Relaxed crystal structures

Sr6Mg7H26 (C2/m), relaxed in r2SCAN:
{"group": "C2/m", "cell": {"a": 18.142, "b": 5.617, "c": 11.549, "beta": 128.45}, "sites": [["Sr", "4i", 0.1443, 0, 0.4064], ["Sr", "4i", 0.1598, 0, 0.9018], ["Sr", "4i", 0.3511, 0, 0.8454], ["Mg", "2a", 0, 0, 0], ["Mg", "4h", 0, 0.2443, 0.5], ["Mg", "4i", 0.2784, 0, 0.2901], ["Mg", "4i", 0.4843, 0, 0.2207], ["H", "4i", 0.093, 0, 0.5772], ["H", "4i", 0.129, 0, 0.1685], ["H", "4i", 0.3504, 0, 0.0766], ["H", "4i", 0.385, 0, 0.671], ["H", "4i", 0.4122, 0, 0.423], ["H", "8j", 0.0124, 0.2265, 0.679], ["H", "8j", 0.0265, 0.2536, 0.9164], ["H", "8j", 0.2452, 0.2588, 0.6193], ["H", "8j", 0.2484, 0.2662, 0.8538]]}

LiSrH3 (Pm-3m), relaxed in r2SCAN:
{"group": "Pm-3m", "cell": {"a": 3.795}, "sites": [["Sr", "1a", 0, 0, 0], ["Li", "1b", 0.5, 0.5, 0.5], ["H", "3c", 0, 0.5, 0.5]]}

SrHCl (P4/nmm), relaxed in r2SCAN:
{"group": "P4/nmm", "origin": 2, "cell": {"a": 4.102, "c": 6.98}, "sites": [["Sr", "2c", 0.25, 0.25, 0.2021], ["H", "2a", 0.75, 0.25, 0], ["Cl", "2c", 0.25, 0.25, 0.6489]]}

SrHBr (P4/nmm), relaxed in r2SCAN:
{"group": "P4/nmm", "origin": 2, "cell": {"a": 4.224, "c": 7.33}, "sites": [["Sr", "2c", 0.25, 0.25, 0.1865], ["H", "2a", 0.75, 0.25, 0], ["Br", "2c", 0.25, 0.25, 0.653]]}

SrHI (P4/nmm), relaxed in r2SCAN:
{"group": "P4/nmm", "origin": 2, "cell": {"a": 4.291, "c": 8.915}, "sites": [["Sr", "2c", 0.25, 0.25, 0.1481], ["H", "2a", 0.75, 0.25, 0], ["I", "2c", 0.25, 0.25, 0.6788]]}
